Relaxed point defects in K3Sr5Ta4Ge4O24 (P4/mmm)

Each is one defect in a periodic cell, named by the atoms that it adds and removes. Nearby atoms may have rearranged, and its site needn't be the most stable one. Unless it was free, the lattice is the bulk crystal's, which may come from another functional.

One O vacancy (Ge20K15O119Sr25Ta20), relaxed in r2SCAN:
199
Lattice="7.8694 -3.9347 0 3.9347 7.8694 0 0 0 31.1135" pbc="T T T"
K 3.936 -0.001 0
K 7.869 0.001 0
K 3.935 3.936 0
K 7.869 3.935 0
K 3.934 7.869 0
O 3.935 -1.967 2.009
Ta 5.903 -1.967 2.001
O 7.872 -1.967 2.013
O 1.967 0.002 2.013
O 5.902 0 2.004
Ta 1.967 1.967 1.987
O 3.932 1.967 2.013
Ta 5.902 1.967 2.001
O 7.869 1.967 2.009
Ta 9.837 1.967 2.001
O 1.967 3.932 2.013
O 5.902 3.935 2.009
O 9.837 3.934 2.009
O 3.935 5.902 2.004
Ta 5.902 5.903 2.001
O 5.911 -1.964 4.028
K 0 0.001 3.993
K 3.934 0 3.993
K 7.87 0 3.993
O 5.893 1.964 4.028
O 9.84 1.959 4.028
K 3.935 3.934 3.993
K 7.869 3.935 3.989
O 5.898 5.911 4.028
O 1.967 1.967 4.059
Ta 5.899 -1.965 6.006
Ta 1.967 1.967 6.009
Ta 5.905 1.965 6.006
Ta 9.839 1.97 6.006
Ta 5.9 5.899 6.006
O 3.931 -1.966 6.053
O 7.873 -1.966 6.109
O 1.966 0.004 6.109
O 5.902 0 6.058
O 3.931 1.966 6.109
O 7.874 1.966 6.053
O 1.969 3.931 6.109
O 5.901 3.931 6.053
O 9.838 3.939 6.053
O 3.935 5.902 6.058
O 5.865 -1.957 7.978
O 5.939 1.957 7.978
O 9.848 2.004 7.978
O 5.891 5.865 7.978
O 1.967 1.967 8.067
Sr 7.869 3.935 8.12
Sr 0.014 0.002 8.178
Sr 3.932 0.014 8.178
Sr 7.872 -0.014 8.178
Sr 3.921 3.932 8.178
O 7.83 1.989 9.816
O 9.815 3.895 9.816
O 5.924 3.975 9.816
O 7.909 5.88 9.816
Ge 5.859 -1.966 9.944
O 7.696 -2 9.9
O 2 -0.173 9.9
O 5.902 0 9.893
O 9.804 0.173 9.9
O 4.108 2 9.9
Ge 5.945 1.966 9.944
Ge 9.838 2.01 9.944
O 3.935 5.902 9.893
Ge 5.901 5.859 9.944
Ge 1.967 1.967 10.019
O 5.76 -2.016 11.782
O 6.044 2.016 11.782
O 9.788 2.109 11.782
O 5.951 5.76 11.782
Sr 3.961 -0.048 11.856
Sr 7.843 0.048 11.856
Sr 7.869 3.935 11.858
Sr 11.756 3.908 11.856
Sr 3.983 3.961 11.856
O 7.7 -2.002 13.619
O 2.002 -0.169 13.619
O 9.802 0.169 13.619
O 4.104 2.002 13.619
O 3.988 -1.988 13.736
Ge 5.864 -1.958 13.695
O 5.902 0 13.654
Ge 1.967 1.967 13.652
Ge 5.94 1.958 13.695
O 7.816 1.988 13.736
Ge 9.846 2.005 13.695
O 9.816 3.882 13.736
O 5.923 3.988 13.736
O 3.935 5.902 13.654
Ge 5.893 5.864 13.695
O 1.967 1.967 15.532
O 5.906 -1.952 15.596
Sr 3.937 -0.003 15.55
Sr 7.867 0.003 15.55
O 5.898 1.952 15.596
O 9.852 1.964 15.596
Sr 3.938 3.937 15.55
Sr 7.869 3.935 15.576
Sr 11.801 3.932 15.55
O 5.886 5.906 15.596
Ge 5.899 -1.965 17.434
Ge 1.967 1.967 17.425
Ge 5.905 1.965 17.434
Ge 9.839 1.97 17.434
Ge 5.9 5.899 17.434
O 3.931 -1.964 17.476
O 7.878 -1.967 17.453
O 1.967 0.008 17.453
O 5.902 0 17.478
O 3.926 1.967 17.453
O 7.874 1.964 17.476
O 1.968 3.926 17.453
O 5.899 3.931 17.476
O 9.84 3.939 17.476
O 3.935 5.902 17.478
O 5.912 -1.966 19.338
Sr 0.003 0.003 19.263
Sr 3.932 0.003 19.263
Sr 7.872 -0.003 19.263
O 1.967 1.967 19.339
O 5.892 1.966 19.338
O 9.838 1.957 19.338
Sr 3.932 3.932 19.263
Sr 7.869 3.935 19.27
O 5.901 5.912 19.338
O 3.936 -1.968 21.233
Ge 5.903 -1.967 21.177
O 7.87 -1.967 21.239
O 1.967 0.001 21.239
O 5.902 0 21.238
Ge 1.967 1.967 21.177
O 3.934 1.967 21.239
Ge 5.901 1.967 21.177
O 7.868 1.968 21.233
Ge 9.838 1.966 21.177
O 1.967 3.934 21.239
O 5.902 3.936 21.233
O 9.836 3.933 21.233
O 3.935 5.902 21.238
Ge 5.901 5.903 21.177
Sr -0.001 0 22.961
Sr 3.935 -0.001 22.961
Sr 7.869 0.001 22.961
Sr 3.936 3.935 22.961
Sr 7.869 3.935 22.961
O 5.901 -1.97 23.082
O 1.967 1.967 23.084
O 5.903 1.97 23.082
O 9.835 1.968 23.082
O 5.904 5.901 23.082
O 3.935 -1.967 25
O 7.869 -1.967 25
O 1.967 0 25
O 5.902 0 24.998
O 3.935 1.967 25
O 7.869 1.967 25
O 1.968 3.935 25
O 5.902 3.935 25
O 9.837 3.935 25
O 3.935 5.902 24.998
Ta 5.902 -1.967 25.11
Ta 1.967 1.967 25.107
Ta 5.902 1.967 25.11
Ta 9.837 1.967 25.11
Ta 5.902 5.902 25.11
O 5.903 -1.967 27.046
O 1.967 1.967 27.048
O 5.901 1.967 27.046
O 9.837 1.967 27.046
O 5.902 5.903 27.046
K -0.001 -0.001 27.117
K 3.935 -0.001 27.117
K 7.869 0.001 27.117
K 3.935 3.935 27.117
K 7.869 3.935 27.117
O 3.935 -1.967 29.076
Ta 5.902 -1.968 29.13
O 7.87 -1.967 29.077
O 1.967 0.001 29.077
O 5.902 0 29.076
Ta 1.967 1.967 29.122
O 3.934 1.967 29.077
Ta 5.902 1.968 29.13
O 7.869 1.967 29.076
Ta 9.837 1.967 29.13
O 1.967 3.934 29.077
O 5.902 3.935 29.076
O 9.837 3.935 29.076
O 3.935 5.902 29.076
Ta 5.902 5.902 29.13
O 5.904 -1.968 31.099
O 1.967 1.967 31.104
O 5.9 1.968 31.099
O 9.836 1.965 31.099
O 5.903 5.904 31.099
